Relaxed structures from a DFT study of C2H4 adsorbed on Si(100)-(2×1), with one Cl on each dimer atom

They can include metastable forms and reference structures, such as a clean host or a free molecule. Learned potentials proposed many of the starting structures, and made any amorphous part.

A slab (C2Cl8H20Si56), relaxed in r2SCAN+rVV10 with the first 32 atoms held:
86
Lattice="10.8715 0 0 0 10.8715 0 0 0 32" pbc="T T F"
H 0.805 0.805 5.004
H 6.24 0.804 5
H 1.913 1.913 5.004
H 7.35 1.914 5
H 3.523 3.523 5.004
H 8.958 3.522 5
H 4.63 4.63 5.004
H 10.068 4.632 5
H 0.804 6.24 5
H 6.241 6.241 5.004
H 7.348 7.348 5.004
H 1.914 7.35 5
H 3.522 8.958 5
H 8.959 8.959 5.004
H 4.632 10.068 5
H 10.066 10.066 5.004
Si 0 0 5.927
Si 5.436 0 5.927
Si 2.718 2.718 5.927
Si 8.154 2.718 5.927
Si 0 5.436 5.927
Si 5.436 5.436 5.927
Si 2.718 8.154 5.927
Si 8.154 8.154 5.927
Si 4.077 1.359 7.286
Si 9.513 1.359 7.286
Si 1.359 4.077 7.286
Si 6.795 4.077 7.286
Si 4.077 6.795 7.286
Si 9.513 6.795 7.286
Si 1.359 9.513 7.286
Si 6.795 9.513 7.286
Si 8.132 0.022 8.643
Si 5.457 2.696 8.643
Si 10.85 2.74 8.643
Si 8.176 5.414 8.643
Si 2.696 5.458 8.643
Si 0.022 8.132 8.643
Si 5.414 8.176 8.643
Si 2.74 10.85 8.643
Si 1.36 1.359 9.923
Si 4.077 4.077 9.922
Si 6.795 6.795 9.922
Si 9.513 9.513 9.922
Si 6.795 1.359 10.077
Si 9.513 4.077 10.077
Si 1.359 6.795 10.077
Si 4.077 9.513 10.077
Si 0 0 11.244
Si 2.718 2.718 11.245
Si 5.436 5.436 11.244
Si 8.154 8.154 11.244
Si 5.436 0.001 11.474
Si 8.154 2.719 11.474
Si 0 5.436 11.474
Si 2.718 8.154 11.474
Si 9.578 1.294 12.724
Si 4.012 1.425 12.727
Si 1.425 4.012 12.725
Si 6.729 4.143 12.725
Si 4.142 6.73 12.724
Si 9.448 6.861 12.725
Si 6.861 9.448 12.724
Si 1.293 9.578 12.725
Si 2.213 0.504 13.937
Si 0.502 2.216 13.938
Si 4.932 3.224 13.939
Si 3.221 4.934 13.938
Si 7.65 5.941 13.938
Si 5.939 7.651 13.936
Si 10.367 8.659 13.938
Si 8.657 10.369 13.937
Cl 2.705 0.006 15.874
Cl 0.005 2.711 15.873
Cl 5.431 2.727 15.874
Cl 2.725 5.432 15.873
Cl 8.144 5.446 15.874
Cl 5.443 8.148 15.872
Cl 10.861 8.164 15.875
Cl 8.156 10.865 15.871
H 5.395 10.851 17.283
H 6.969 9.339 18.415
C 5.48 10.828 18.363
H 4.838 0.632 18.916
C 6.329 10.013 18.973
H 6.417 9.987 20.053

A slab (C2Cl8H20Si56), relaxed in r2SCAN+rVV10 with the first 32 atoms held:
86
Lattice="10.8715 0 0 0 10.8715 0 0 0 32" pbc="T T F"
H 0.805 0.805 5.004
H 6.24 0.804 5
H 1.913 1.913 5.004
H 7.35 1.914 5
H 3.523 3.523 5.004
H 8.958 3.522 5
H 4.63 4.63 5.004
H 10.068 4.632 5
H 0.804 6.24 5
H 6.241 6.241 5.004
H 7.348 7.348 5.004
H 1.914 7.35 5
H 3.522 8.958 5
H 8.959 8.959 5.004
H 4.632 10.068 5
H 10.066 10.066 5.004
Si 0 0 5.927
Si 5.436 0 5.927
Si 2.718 2.718 5.927
Si 8.154 2.718 5.927
Si 0 5.436 5.927
Si 5.436 5.436 5.927
Si 2.718 8.154 5.927
Si 8.154 8.154 5.927
Si 4.077 1.359 7.286
Si 9.513 1.359 7.286
Si 1.359 4.077 7.286
Si 6.795 4.077 7.286
Si 4.077 6.795 7.286
Si 9.513 6.795 7.286
Si 1.359 9.513 7.286
Si 6.795 9.513 7.286
Si 8.132 0.022 8.643
Si 5.458 2.696 8.643
Si 10.85 2.74 8.643
Si 8.176 5.414 8.643
Si 2.696 5.458 8.643
Si 0.022 8.133 8.643
Si 5.414 8.176 8.643
Si 2.74 10.85 8.643
Si 1.359 1.359 9.922
Si 4.077 4.077 9.922
Si 6.795 6.795 9.922
Si 9.513 9.513 9.923
Si 6.795 1.359 10.077
Si 9.513 4.077 10.077
Si 1.359 6.795 10.077
Si 4.077 9.513 10.077
Si 0 0.001 11.245
Si 2.718 2.717 11.244
Si 5.436 5.436 11.244
Si 8.153 8.154 11.245
Si 5.436 0.001 11.474
Si 8.154 2.719 11.474
Si 0.001 5.436 11.473
Si 2.719 8.154 11.474
Si 9.579 1.295 12.726
Si 4.011 1.425 12.726
Si 1.427 4.013 12.723
Si 6.729 4.143 12.725
Si 4.142 6.729 12.724
Si 9.447 6.86 12.724
Si 6.86 9.448 12.726
Si 1.294 9.579 12.725
Si 2.214 0.505 13.939
Si 0.504 2.217 13.937
Si 4.932 3.223 13.938
Si 3.222 4.934 13.94
Si 7.648 5.941 13.937
Si 5.938 7.652 13.938
Si 10.367 8.658 13.934
Si 8.657 10.369 13.938
Cl 2.708 0.008 15.875
Cl 0.009 2.72 15.873
Cl 5.429 2.725 15.873
Cl 2.715 5.423 15.871
Cl 8.139 5.447 15.876
Cl 5.44 8.145 15.873
Cl 10.864 8.157 15.871
Cl 8.165 10.862 15.875
H 10.699 5.596 17.508
C 0.343 5.449 18.45
H 1.042 7.43 18.616
H 0.303 4.454 18.877
C 0.999 6.436 19.045
H 1.519 6.288 19.983

A slab (C2Cl8H20Si56), relaxed in r2SCAN+rVV10 with the first 32 atoms held:
86
Lattice="10.8715 0 0 0 10.8715 0 0 0 32" pbc="T T F"
H 0.805 0.805 5.004
H 6.24 0.804 5
H 1.913 1.913 5.004
H 7.35 1.914 5
H 3.523 3.523 5.004
H 8.958 3.522 5
H 4.63 4.63 5.004
H 10.068 4.632 5
H 0.804 6.24 5
H 6.241 6.241 5.004
H 7.348 7.348 5.004
H 1.914 7.35 5
H 3.522 8.958 5
H 8.959 8.959 5.004
H 4.632 10.068 5
H 10.066 10.066 5.004
Si 0 0 5.927
Si 5.436 0 5.927
Si 2.718 2.718 5.927
Si 8.154 2.718 5.927
Si 0 5.436 5.927
Si 5.436 5.436 5.927
Si 2.718 8.154 5.927
Si 8.154 8.154 5.927
Si 4.077 1.359 7.286
Si 9.513 1.359 7.286
Si 1.359 4.077 7.286
Si 6.795 4.077 7.286
Si 4.077 6.795 7.286
Si 9.513 6.795 7.286
Si 1.359 9.513 7.286
Si 6.795 9.513 7.286
Si 8.132 0.022 8.643
Si 5.458 2.696 8.643
Si 10.85 2.74 8.643
Si 8.175 5.414 8.643
Si 2.696 5.458 8.643
Si 0.022 8.132 8.643
Si 5.414 8.175 8.643
Si 2.74 10.85 8.643
Si 1.359 1.359 9.922
Si 4.077 4.077 9.922
Si 6.795 6.795 9.923
Si 9.512 9.512 9.922
Si 6.795 1.359 10.077
Si 9.512 4.077 10.077
Si 1.359 6.795 10.077
Si 4.077 9.513 10.077
Si 0 0 11.244
Si 2.718 2.718 11.244
Si 5.436 5.436 11.245
Si 8.153 8.154 11.245
Si 5.436 0 11.474
Si 8.154 2.718 11.474
Si -0.001 5.436 11.473
Si 2.718 8.154 11.473
Si 9.578 1.293 12.724
Si 4.012 1.424 12.725
Si 1.424 4.011 12.723
Si 6.73 4.142 12.726
Si 4.142 6.73 12.725
Si 9.447 6.86 12.725
Si 6.86 9.447 12.726
Si 1.293 9.578 12.724
Si 2.214 0.503 13.936
Si 0.503 2.215 13.937
Si 4.931 3.223 13.937
Si 3.22 4.933 13.936
Si 7.65 5.939 13.938
Si 5.939 7.65 13.939
Si 10.368 8.657 13.939
Si 8.657 10.368 13.938
Cl 2.709 0.007 15.873
Cl 0.009 2.711 15.873
Cl 5.414 2.733 15.878
Cl 2.725 5.415 15.875
Cl 8.146 5.442 15.874
Cl 5.442 8.144 15.874
Cl 10.866 8.16 15.873
Cl 8.158 10.867 15.872
H 2.712 2.643 17.554
C 2.708 2.832 18.62
H 4.201 4.316 18.567
H 2.016 2.248 19.216
C 3.51 3.734 19.167
H 3.508 3.926 20.234

A slab (C2Cl8H20Si56), relaxed in r2SCAN+rVV10 with the first 32 atoms held:
86
Lattice="10.8715 0 0 0 10.8715 0 0 0 32" pbc="T T F"
H 0.805 0.805 5.004
H 6.24 0.804 5
H 1.913 1.913 5.004
H 7.35 1.914 5
H 3.523 3.523 5.004
H 8.958 3.522 5
H 4.63 4.63 5.004
H 10.068 4.632 5
H 0.804 6.24 5
H 6.241 6.241 5.004
H 7.348 7.348 5.004
H 1.914 7.35 5
H 3.522 8.958 5
H 8.959 8.959 5.004
H 4.632 10.068 5
H 10.066 10.066 5.004
Si 0 0 5.927
Si 5.436 0 5.927
Si 2.718 2.718 5.927
Si 8.154 2.718 5.927
Si 0 5.436 5.927
Si 5.436 5.436 5.927
Si 2.718 8.154 5.927
Si 8.154 8.154 5.927
Si 4.077 1.359 7.286
Si 9.513 1.359 7.286
Si 1.359 4.077 7.286
Si 6.795 4.077 7.286
Si 4.077 6.795 7.286
Si 9.513 6.795 7.286
Si 1.359 9.513 7.286
Si 6.795 9.513 7.286
Si 8.132 0.022 8.643
Si 5.457 2.696 8.643
Si 10.85 2.74 8.643
Si 8.175 5.415 8.643
Si 2.696 5.457 8.643
Si 0.022 8.132 8.643
Si 5.414 8.176 8.643
Si 2.74 10.85 8.643
Si 1.359 1.359 9.923
Si 4.077 4.077 9.923
Si 6.795 6.795 9.923
Si 9.513 9.512 9.923
Si 6.794 1.359 10.077
Si 9.512 4.077 10.077
Si 1.359 6.795 10.077
Si 4.077 9.513 10.077
Si 0 -0.001 11.244
Si 2.719 2.718 11.245
Si 5.437 5.436 11.244
Si 8.154 8.154 11.245
Si 5.436 0 11.475
Si 8.153 2.718 11.473
Si -0.001 5.437 11.473
Si 2.718 8.155 11.474
Si 9.577 1.292 12.723
Si 4.011 1.424 12.727
Si 1.423 4.012 12.723
Si 6.73 4.143 12.725
Si 4.144 6.731 12.723
Si 9.447 6.86 12.726
Si 6.861 9.447 12.726
Si 1.294 9.579 12.727
Si 2.212 0.506 13.94
Si 0.5 2.216 13.935
Si 4.932 3.223 13.938
Si 3.221 4.934 13.934
Si 7.651 5.939 13.941
Si 5.94 7.65 13.94
Si 10.369 8.656 13.941
Si 8.658 10.368 13.94
Cl 2.701 0.02 15.881
Cl 0.007 2.708 15.87
Cl 5.423 2.733 15.878
Cl 2.729 5.433 15.87
Cl 8.149 5.441 15.876
Cl 5.441 8.149 15.873
Cl 10.867 8.157 15.875
Cl 8.16 10.866 15.874
H 2.735 2.854 17.633
H 1.042 4.517 18.275
C 2.4 2.956 18.659
C 1.488 3.852 19.006
H 2.848 2.287 19.385
H 1.15 3.956 20.03

A slab (C2Cl8H20Si56), relaxed in r2SCAN+rVV10 with the first 32 atoms held:
86
Lattice="10.8715 0 0 0 10.8715 0 0 0 32" pbc="T T F"
H 0.805 0.805 5.004
H 6.24 0.804 5
H 1.913 1.913 5.004
H 7.35 1.914 5
H 3.523 3.523 5.004
H 8.958 3.522 5
H 4.63 4.63 5.004
H 10.068 4.632 5
H 0.804 6.24 5
H 6.241 6.241 5.004
H 7.348 7.348 5.004
H 1.914 7.35 5
H 3.522 8.958 5
H 8.959 8.959 5.004
H 4.632 10.068 5
H 10.066 10.066 5.004
Si 0 0 5.927
Si 5.436 0 5.927
Si 2.718 2.718 5.927
Si 8.154 2.718 5.927
Si 0 5.436 5.927
Si 5.436 5.436 5.927
Si 2.718 8.154 5.927
Si 8.154 8.154 5.927
Si 4.077 1.359 7.286
Si 9.513 1.359 7.286
Si 1.359 4.077 7.286
Si 6.795 4.077 7.286
Si 4.077 6.795 7.286
Si 9.513 6.795 7.286
Si 1.359 9.513 7.286
Si 6.795 9.513 7.286
Si 8.137 0.017 8.648
Si 5.465 2.691 8.638
Si 10.861 2.739 8.643
Si 8.163 5.417 8.644
Si 2.689 5.464 8.637
Si 0.017 8.137 8.648
Si 5.421 8.176 8.642
Si 2.733 10.85 8.642
Si 1.363 1.356 9.938
Si 4.077 4.078 9.895
Si 6.79 6.799 9.941
Si 9.512 9.513 9.945
Si 6.802 1.359 10.079
Si 9.513 4.078 10.056
Si 1.353 6.796 10.079
Si 4.078 9.514 10.064
Si 2.76 2.712 11.231
Si 5.391 5.444 11.237
Si 10.862 0.015 11.275
Si 8.163 8.141 11.277
Si 8.173 2.722 11.462
Si 10.854 5.434 11.462
Si 2.723 8.161 11.462
Si 5.432 10.867 11.464
Si 1.401 3.96 12.648
Si 6.754 4.195 12.649
Si 4.05 1.446 12.731
Si 4.099 6.713 12.737
Si 6.83 9.428 12.728
Si 1.325 9.6 12.724
Si 9.532 1.27 12.78
Si 9.495 6.886 12.78
Si 2.248 0.532 13.933
Si 0.488 2.196 13.924
Si 7.668 5.959 13.924
Si 5.906 7.624 13.937
Si 5.411 2.888 14.035
Si 2.734 5.27 14.039
Si 10.41 8.736 13.961
Si 8.621 10.291 13.963
Cl 6.89 1.791 14.96
Cl 1.231 6.332 14.97
C 4.75 3.737 15.569
C 3.409 4.432 15.574
H 5.55 4.438 15.834
Cl 2.861 0.16 15.874
Cl 0 2.712 15.867
H 2.611 3.735 15.851
Cl 8.158 5.441 15.867
Cl 5.303 7.996 15.881
Cl 0.032 8.803 15.978
Cl 8.141 10.231 15.984
H 4.778 2.957 16.337
H 3.389 5.218 16.335
